Relaxed structures: amorphous Ti29Nb26Ga23Pb22 oxide

A learned potential made each cell by melting and quenching, and DFT then relaxed it at 0 K.

A cell of the glass, with its volume free (Ga8Nb10O65Pb8Ti10), relaxed in r2SCAN+rVV10:
101
Lattice="11.1778 0 0 0 11.1778 0 0 0 11.1778" pbc="T T T"
Nb 7.99 2.061 0.096
Nb 10.965 6.337 0.124
O 10.14 2.43 0.151
O 3.887 4.071 0.188
O 6.452 0.633 0.312
O 3.838 6.826 0.644
O 5.446 8.821 0.75
O 9.23 6.104 0.882
O 9.255 9.074 0.904
O 3.284 0.993 1.028
Ga 5.513 3.79 1.012
O 0.542 0.112 1.065
O 0.259 4.195 1.239
Ti 10.025 10.833 1.18
O 8.219 3.615 1.519
Ga 5.034 0.751 1.612
O 6.163 5.352 1.699
Ga 5.457 7.128 1.668
O 0.582 6.836 1.786
O 8.809 1.021 1.889
Ti 10.064 3.112 2.011
Pb 2.439 5.054 1.956
O 5.484 2.447 2.246
O 7.305 7.383 2.235
Nb 8.085 5.532 2.488
Ti 8.726 8.674 2.559
O 7.344 9.977 2.857
O 9.849 10.23 3.032
O 4.603 10.873 3.046
Pb 1.881 0.855 3.068
O 9.822 4.659 3.177
O 10.937 2.195 3.253
Ga 10.951 6.174 3.342
O 4.84 7.771 3.315
O 2.402 3.117 3.433
O 9.402 7.145 3.444
Ga 5.655 9.466 3.474
Nb 8.448 0.348 3.845
O 8.361 2.275 4.021
O 7.395 4.987 4.155
Pb 6.021 2.89 4.408
O 1.141 5.644 4.365
O 6.685 0.541 4.736
O 3.704 5.372 4.718
Ga 3.785 7.21 4.731
O 2.586 8.621 4.675
Ti 1.94 4.037 4.872
Ga 10.057 2.622 4.967
O 9.854 0.708 5.226
O 8.506 9.83 5.236
O 6.015 9.159 5.306
O 2.243 0.398 5.662
O 0.57 3.042 5.704
O 7.947 6.896 5.867
Ga 7.711 5.064 6.094
Nb 2.194 9.777 6.062
O 3.161 3.542 6.208
O 9.122 3.737 6.235
O 0.262 9.632 6.191
Nb 5.686 11.083 6.289
Nb 7.453 8.5 6.528
Ti 9.798 10.379 6.451
O 5.947 4.594 6.589
Ti 4.231 5.051 6.602
O 4.091 6.99 6.624
O 5.028 1.525 6.812
O 4.138 9.945 6.755
O 0.074 5.388 7.338
Pb 1.906 1.961 7.365
O 9.083 8.895 7.516
O 6.885 10.591 7.513
O 9.658 0.409 7.811
O 2.277 8.875 7.75
O 6.242 7.925 7.878
Nb 10.008 4.321 7.997
O 8.285 5.26 8.01
Pb 0.151 7.73 7.983
Ti 4.206 8.426 8.003
O 3.583 4.688 8.401
O 10.962 2.785 8.755
Pb 5.048 2.424 8.96
O 3.443 0.735 9.391
Ti 10.113 1.076 9.368
O 3.372 7.368 9.395
O 0.592 0.288 9.549
O 8.417 2.234 9.486
O 4.773 9.414 9.452
Pb 7.556 6.555 9.639
O 10.234 4.973 9.875
O 5.529 5.7 9.938
Nb 3.713 5.526 10.094
O 10.945 7.776 10.236
Pb 7.046 9.865 10.427
O 1.713 2.428 10.644
Ti 0.425 3.576 10.608
O 1.531 5.33 10.593
O 9.099 0.15 10.705
Nb 2.199 0.43 10.692
O 6.537 3.19 10.808
Ti 3.883 8.58 10.876
O 2.555 9.717 11.114

A cell of the glass, with its volume free (Ga9Nb9O66Pb8Ti11), relaxed in r2SCAN+rVV10:
103
Lattice="11.2049 0 0 0 11.2049 0 0 0 11.2049" pbc="T T T"
O 9.646 0.622 0.038
O 8.154 6.439 0.141
Pb 4.309 3.437 0.412
Ga 9.84 6.026 0.775
Ga 11.102 9.004 0.757
O 7.467 3.619 0.864
Nb 2.389 6.855 1.101
Pb 7.39 8.348 1.134
O 1.92 3.23 1.33
O 3.432 1.011 1.401
O 9.463 9.469 1.474
Nb 1.267 1.352 1.699
O 0.525 10.716 1.742
O 1.169 8.122 1.772
O 7.956 0.826 1.858
O 3.679 5.367 1.926
Ti 9.78 0.106 2.039
O 3.762 7.792 2.021
O 10.762 1.808 2.226
Ti 7.168 2.503 2.152
O 1.076 5.546 2.296
O 5.32 2.544 2.413
O 9.637 5.964 2.612
Ti 2.425 4.485 3.119
Nb 4.019 1.077 3.188
Ti 4.381 6.667 3.396
O 6.016 7.706 3.549
O 4.281 10.458 3.485
O 2.093 0.984 3.623
Pb 2.052 9.583 3.701
O 5.541 5.145 3.791
O 9.653 10.91 3.8
O 7.444 3.154 3.853
Nb 10.808 5.179 3.87
O 3.443 3.001 3.997
O 0.94 3.66 4.056
O 2.951 5.732 4.313
O 6.863 10.257 4.538
O 3.748 8.077 4.635
O 5.382 1.463 4.653
Nb 5.445 3.491 4.653
Ti 5.35 9.008 4.778
O 0.086 6.437 5.002
Pb 7.558 6.498 4.993
O 8.935 8.337 4.972
O 9.674 4.234 5.1
Nb 8.686 10.09 5.19
Ti 1.744 2.4 5.383
Ga 8.402 2.971 5.563
O 8.091 1.13 5.742
Ga 6.31 0.362 5.933
O 0.552 1.238 5.906
O 4.393 4.026 6.144
O 6.082 7.938 6.111
O 2.219 10.339 6.077
O 6.776 3.751 6.167
O 4.799 10.309 6.181
Pb 2.05 7.225 6.307
O 9.987 10.682 6.497
O 1.59 3.766 6.659
O 2.999 1.722 6.756
O 7.59 10.398 7.098
Nb 0.679 10.742 7.122
Ti 3.653 0.031 7.282
O 5.518 1.345 7.32
O 9.13 2.65 7.379
O 0.37 8.904 7.534
Ti 8.941 0.859 7.593
Ti 5.544 4.26 7.612
Pb 10.757 4.465 7.636
Ga 5.484 7.481 7.789
O 6.275 5.805 7.918
O 3.687 7.385 8.018
Ti 2.625 3.191 8.182
O 10.699 0.681 8.448
O 9.579 6.586 8.357
O 1.046 6.525 8.541
O 2.058 11.03 8.47
O 3.656 4.667 8.581
Ti 7.563 9.693 8.949
O 4.63 10.824 8.92
Nb 10.705 7.795 8.999
O 6.469 8.328 9.018
O 7.727 0.707 9.068
O 6.107 3.282 9.066
O 9.286 9.164 9.061
Nb 5.489 1.396 9.244
O 1.203 3.369 9.274
Ga 2.755 6.332 9.286
O 3.732 2.097 9.406
Pb 8.087 4.572 10.06
Ga 11.063 0.243 10.171
O 0.478 9.692 10.32
Pb 2.926 10.221 10.55
O 2.845 7.715 10.667
O 7.262 10.021 10.783
O 2.243 5.363 10.901
O 1.203 1.187 11.019
O 6.098 1.351 11.044
Ga 0.977 3.997 11.04
O 10.779 7.346 10.972
Ga 7.81 0.544 11.092
O 10.43 4.468 11.166

A cell of the glass, with its volume free (Ga8Nb10O65Pb8Ti10), relaxed in r2SCAN+rVV10:
101
Lattice="11.4051 0 0 0 11.4051 0 0 0 11.4051" pbc="T T T"
O 10.788 6.362 0.125
O 11.371 10.199 0.071
O 3.285 9.692 0.187
O 7.97 8.244 0.405
Ti 7.962 10.124 0.512
O 8.673 3.427 0.554
O 7.69 0.806 0.658
O 6.595 5.59 0.732
O 3.741 4.318 0.809
Nb 2.627 7.981 1.052
Pb 9.842 1.364 1.311
O 11.166 4.251 1.325
Nb 4.813 5.757 1.283
O 6.418 10.273 1.556
O 9.245 10.169 1.729
O 1.607 6.393 1.936
Ga 11.135 9.589 1.871
Ti 11.199 6.092 2.057
O 4.136 7.435 2.064
Pb 2.669 11.329 2.12
Nb 6.474 0.671 2.21
O 9.018 5.707 2.162
O 1.627 9.112 2.153
O 6.453 2.87 2.344
O 10.581 7.883 2.342
Nb 8.134 4.028 2.381
O 4.741 0.694 2.805
O 0.082 11.163 2.837
Pb 8.365 7.853 2.883
O 4.903 5.191 3.084
O 9.218 2.797 3.153
O 7.676 0.444 3.609
O 11.148 5.579 3.882
Ti 5.439 3.499 3.954
Pb 2.649 5.413 4.005
O 3.777 2.968 4.099
O 7.363 4.591 4.111
O 2.963 10.421 4.157
Ti 0.156 0.205 4.592
O 3.947 7.397 4.723
O 1.24 7.586 4.693
O 1.389 1.457 4.818
Ti 2.654 8.758 4.879
O 6.252 2.167 5.031
O 9.971 0.909 5.136
O 9.804 8.184 5.239
Pb 3.615 1.022 5.345
Nb 8.003 1.414 5.319
Pb 11.03 3.26 5.369
Nb 11.145 6.609 5.5
O 5.237 4.699 5.632
O 7.009 6.796 5.72
O 0.397 10.191 5.703
Ga 5.207 6.684 5.786
O 8.603 3.071 5.98
Nb 7.737 5.041 6.018
O 9.47 5.642 6.164
O 0.701 5.37 6.477
Ti 10.477 9.273 6.495
O 2.807 9.02 6.602
O 7.644 0.225 6.672
O 0.118 7.912 7.112
O 2.917 4.088 7.22
Nb 4.709 4.197 7.465
O 4.575 6.361 7.49
O 0.142 2.996 7.597
O 6.918 4.548 7.625
O 5.048 2.39 7.891
Ga 1.931 8.065 7.859
O 9.625 10.215 7.859
Ga 1.277 4.489 8.193
Ti 8.095 11.395 8.516
O 8.732 1.673 8.739
Ga 10.544 2.026 8.722
O 1.788 6.441 8.721
O 3.829 8.504 8.994
O 1.296 9.511 9.017
O 6.441 0.004 9.169
O 0.028 0.441 9.178
Ga 4.95 1.083 9.235
O 3.381 0.117 9.28
Ti 4.714 6.84 9.346
O 4.774 4.786 9.406
O 11.275 5.052 9.479
O 6.4 7.18 9.603
O 10.462 8.187 9.57
O 2.147 3.426 9.705
Nb 10.768 10.057 9.743
Ti 2.968 9.844 9.798
Pb 7.191 3.395 9.9
Ti 0.266 6.86 9.951
O 8.907 10.577 10.224
O 8.663 5.359 10.271
O 10.759 2.691 10.466
Ga 3.783 3.643 10.518
Pb 1.484 1.542 10.638
O 4.853 2.159 10.715
Ga 7.602 6.708 10.918
O 1.519 7.704 10.978
Nb 10.232 4.471 11.112
O 4.04 6.774 11.115

A cell of the glass, with its volume free (Ga9Nb9O66Pb8Ti11), relaxed in r2SCAN+rVV10:
103
Lattice="11.2848 0 0 0 11.2848 0 0 0 11.2848" pbc="T T T"
O 4.657 8.319 0.11
Ga 6.397 1.544 0.237
O 1.131 0.371 0.391
O 10.255 10.119 0.413
O 5.169 0.205 0.534
O 2.97 3.316 0.66
Ti 0.674 9.792 0.747
O 8.033 1.259 0.955
Ti 0.87 6.717 1.035
Ti 5.569 9.793 1.02
O 8.991 4.458 1.141
O 7.108 6.365 1.334
O 2.736 6.983 1.382
Pb 8.658 8.595 1.411
O 10.497 1.922 1.457
Ti 10.698 3.907 1.535
O 0.278 8.241 1.817
Ti 0.879 1.07 2.122
O 0.311 5.445 2.137
O 4 9.71 2.259
Ti 3.163 2.891 2.371
Ga 8.708 2.077 2.509
O 4.987 2.412 2.474
O 6.664 9.496 2.45
O 2.745 1.056 2.577
Nb 7.944 5.358 2.629
O 1.157 10.458 2.581
O 1.181 3.008 2.672
O 7.355 3.341 2.93
Pb 4.463 7.078 2.877
O 3.853 4.533 3.22
O 9.86 3.552 3.307
O 9.046 6.623 3.352
Nb 2.919 10.483 3.519
O 8.464 0.756 3.783
Nb 5.652 3.521 3.846
O 6.346 5.381 3.75
O 0.013 1.039 3.886
O 9.734 9.597 3.894
Pb 10.951 7.547 4.202
O 2.673 6.372 4.288
Ga 11.274 2.943 4.351
O 2.683 8.856 4.39
O 4.647 11.224 4.494
Pb 6.768 10.248 4.595
O 3.385 2.705 4.73
Nb 9.918 11.199 4.738
Nb 2.961 4.648 5.095
O 5.888 2.332 5.245
O 2.397 0.106 5.326
O 1.122 4.039 5.379
Nb 4.141 1.275 5.811
O 10.25 2.279 5.807
O 4.75 4.701 5.796
Ti 2.814 7.6 5.787
O 10.497 6.005 6.053
O 11.132 10.552 6.236
O 8.663 10.974 6.201
O 4.48 7.944 6.301
O 7.627 5.471 6.413
O 2.479 5.756 6.682
O 1.487 8.275 6.764
Ga 0.655 5.333 6.933
Ti 1.417 0.141 6.977
O 8.9 8.248 7.011
Ti 6.067 5.128 7.149
Ga 9.044 6.407 7.101
O 2.817 1.453 7.24
O 5.431 0.984 7.254
Ti 10.316 2.509 7.542
Ti 9.54 9.844 7.451
O 0.189 1.176 8.05
Ga 6.831 1.973 8.118
Ga 4.952 8.039 8.084
O 8.665 2.228 8.184
O 6.277 3.724 8.245
O 0.084 4.013 8.163
O 2.131 10.297 8.202
O 5.894 6.488 8.347
O 0.578 6.661 8.469
O 5.612 9.66 8.497
Nb 1.287 8.547 8.686
O 10.957 9.328 8.694
O 9.312 5.755 8.861
O 8.67 10.492 8.89
O 3.299 7.757 8.988
Pb 4.118 0.346 9.211
O 3.719 2.724 9.386
Ga 6.988 10.285 9.496
O 6.588 0.9 9.675
Nb 10.939 5.585 9.828
Pb 1.534 2.421 9.926
Pb 7.148 5.285 10.466
Pb 9.718 0.813 10.684
Ga 4.349 3.708 10.741
O 4.544 5.565 10.722
O 1.65 5.984 10.654
O 1.562 8.714 10.711
Nb 3.416 7.045 10.82
O 11.125 3.979 10.925
O 7.061 9.534 11.148
O 10.489 6.739 11.168
O 6.061 3.322 11.269

A cell of the glass, with its volume free (Ga8Nb10O67Pb8Ti11), relaxed in r2SCAN+rVV10:
104
Lattice="11.3299 0 0 0 11.3299 0 0 0 11.3299" pbc="T T T"
Ti 8.597 2.357 0.04
Ti 5.143 8.229 0.005
O 6.778 7.428 0.23
O 7.236 3.375 0.5
Pb 1.987 3.137 0.624
O 4.227 6.683 0.558
O 5.709 0.957 0.663
O 0.321 1.36 0.717
Nb 9.054 10.273 0.664
O 8.836 0.831 1.102
Nb 5.322 2.865 1.117
O 1.56 8.019 1.324
O 9.682 3.323 1.356
O 10.749 10.043 1.378
Ti 1.277 9.779 1.546
O 2.22 5.531 1.555
O 10.487 6.31 1.602
Ga 4.719 10.904 1.61
O 3.68 2.347 1.813
O 5.167 8.971 1.797
O 8.062 9.425 1.943
Ti 10.791 2.066 2.178
Ga 4.029 5.806 2.18
O 2.942 10.549 2.183
O 5.329 4.52 2.316
Pb 8.616 5.121 2.329
Ga 0.83 6.561 2.33
O 0.827 3.122 2.672
O 6.254 2.325 3.07
O 5.637 11.008 3.258
O 0.923 9.795 3.429
O 4.282 6.995 3.566
Ti 5.191 8.644 3.611
O 10.494 1.207 3.748
Ga 8.244 9.24 3.743
O 9.677 8.112 3.997
O 1.05 7.013 4.076
Ti 5.409 3.672 4.198
Ti 2.554 10.508 4.193
O 2.626 0.878 4.318
O 8.23 10.992 4.262
Nb 6.682 0.792 4.367
O 3.729 4.352 4.448
O 9.532 4.481 4.43
O 6.77 8.387 4.467
O 4.043 9.468 4.706
Pb 1.728 2.797 4.806
Nb 11.288 8.627 4.822
O 6.796 4.522 5.024
O 8.262 1.948 5.05
O 5.403 2.216 5.398
Pb 3.003 6.367 5.433
O 10.368 10.196 5.538
Nb 10.048 0.751 5.577
Nb 8.471 3.789 5.725
O 1.682 9.569 5.741
O 0.37 1.148 6.13
O 6.227 11.315 6.05
O 11.258 7.786 6.469
Pb 8.655 7.192 6.63
O 3.61 0.832 6.843
O 9.728 2.594 6.931
Ti 5.37 1.373 7.101
O 8.741 4.951 7.204
Pb 5.786 9.272 7.35
O 9.086 0.228 7.481
O 7.121 2.466 7.49
Nb 1.416 9.005 7.562
O 2.347 7.536 7.854
O 2.374 3.259 8.139
O 4.926 5.01 8.087
Ti 8.526 1.77 8.346
O 8.267 9.038 8.293
Nb 2.686 1.365 8.419
Pb 11.241 3.644 8.417
O 7.186 6.827 8.363
O 2.531 10.407 8.384
O 5.7 11.215 8.549
O 4.605 2.286 8.577
O 11.251 9.36 8.631
Ga 9.644 10.184 8.63
O 0.735 1.421 8.986
Ti 3.939 4.044 9.056
Pb 7.171 4.691 9.088
O 5.737 8.458 9.577
O 9.439 2.847 9.701
O 2.772 5.3 9.938
Nb 7.661 7.887 9.899
O 7.494 1.36 9.968
O 3.134 0.905 10.152
O 8.803 6.234 10.247
Ga 3.033 10.266 10.176
O 9.871 11.204 10.176
Ti 6.212 0.036 10.287
O 3.164 8.341 10.365
Ga 0.278 0.411 10.457
O 0.55 6.703 10.516
O 7.406 10.085 10.707
O 9.399 8.595 10.849
O 4.663 3.643 10.889
Nb 2.361 6.755 10.946
O 4.661 10.255 11.094
O 1.412 10.388 11.081
Ga 10.213 6.942 11.192

A cell of the glass, with its volume free (Ga9Nb9O64Pb8Ti10), relaxed in r2SCAN+rVV10:
100
Lattice="11.2046 0 0 0 11.2046 0 0 0 11.2046" pbc="T T T"
O 10.274 2.977 0.047
O 6.884 6.68 0.153
O 0.245 0.791 0.274
O 1.99 2.969 0.467
O 4.806 1.763 0.727
Pb 5.434 4.109 0.688
O 2.268 8.738 0.853
Nb 1.051 10.259 0.909
Ti 0.471 2.546 1.248
Ti 1.2 5.722 1.414
Ga 3.947 8.745 1.593
O 11.155 6.968 1.665
O 8.66 8.23 1.728
O 5.007 10.246 1.819
Ga 7.526 6.766 1.852
O 8.537 5.185 1.958
O 0.098 4.294 2.117
O 2.493 11.165 2.091
Nb 4.607 0.855 2.286
O 2.775 5.975 2.278
O 0.065 9.684 2.308
Pb 8.419 0.432 2.716
Ti 10.059 8.197 2.791
O 0.506 1.559 2.859
O 3.333 2.279 2.999
O 6.185 1.342 3.121
O 9.192 2.574 3.227
O 3.873 8.116 3.303
Nb 9.537 4.34 3.373
O 6.624 6.83 3.474
Nb 1.831 0.641 3.842
O 9.525 6.794 4.01
O 9.407 9.531 3.979
Nb 2.807 6.662 4.114
Pb 5.849 9.171 4.146
O 3.794 0.137 4.426
O 1.019 7.143 4.364
Ti 3.25 3.106 4.604
O 8.045 4.568 4.593
O 2.66 4.795 4.606
O 1.08 10.46 4.737
O 7.79 0.077 4.912
O 10.715 4.698 4.908
Nb 7.536 6.389 5.154
O 1.906 2.038 5.272
Pb 6.922 2.358 5.396
O 4.746 2.986 5.545
O 3.939 6.796 5.609
Nb 10.85 6.504 5.691
O 7.659 8.279 5.664
Nb 8.846 9.982 5.76
O 10.546 8.462 6.222
O 4.82 9.208 6.207
Ga 3.986 10.971 6.226
O 6.358 5.784 6.353
O 10.285 11.008 6.376
Ti 0.624 9.84 6.49
O 9.069 6.303 6.622
O 1.972 8.476 6.555
Pb 0.315 3.155 7.041
O 0.713 5.833 7.01
Ti 3.511 7.878 7.11
O 2.313 11.066 7.052
O 5.285 0.227 7.434
Pb 4.59 4.629 7.434
O 7.731 10.167 7.461
O 6.584 3.061 7.849
Ga 5.876 9.6 7.873
Ga 8.206 7.093 8.11
O 3.16 6.413 8.206
O 6.455 7.697 8.429
O 0.439 9.966 8.38
O 4.09 9.032 8.562
O 9.495 2.818 8.698
O 1.662 4.084 8.703
Ti 1.906 0.286 8.8
O 0.476 1.437 8.814
Nb 7.851 3.65 9.039
Ti 1.422 5.991 8.95
O 3.128 1.645 9.092
O 8.122 5.486 9.057
O 9.124 8.446 9.074
O 10.836 6.584 9.153
Ga 8.265 10.095 9.252
Ti 11.082 8.503 9.383
Pb 5.39 1.301 9.498
O 1.647 7.86 9.508
O 6.532 9.839 9.886
O 9.003 0.336 10.027
Ti 10.298 1.555 10.039
Ga 2.707 3.255 9.992
O 4.421 3.938 9.967
Ga 3.095 8.792 10.136
Ga 6.178 8.003 10.298
O 2.366 10.537 10.307
O 7.237 3.251 10.702
O 1.426 5.537 10.847
O 11.011 9.308 10.949
Pb 9.761 5.507 11.036
O 4.519 8.073 11.136
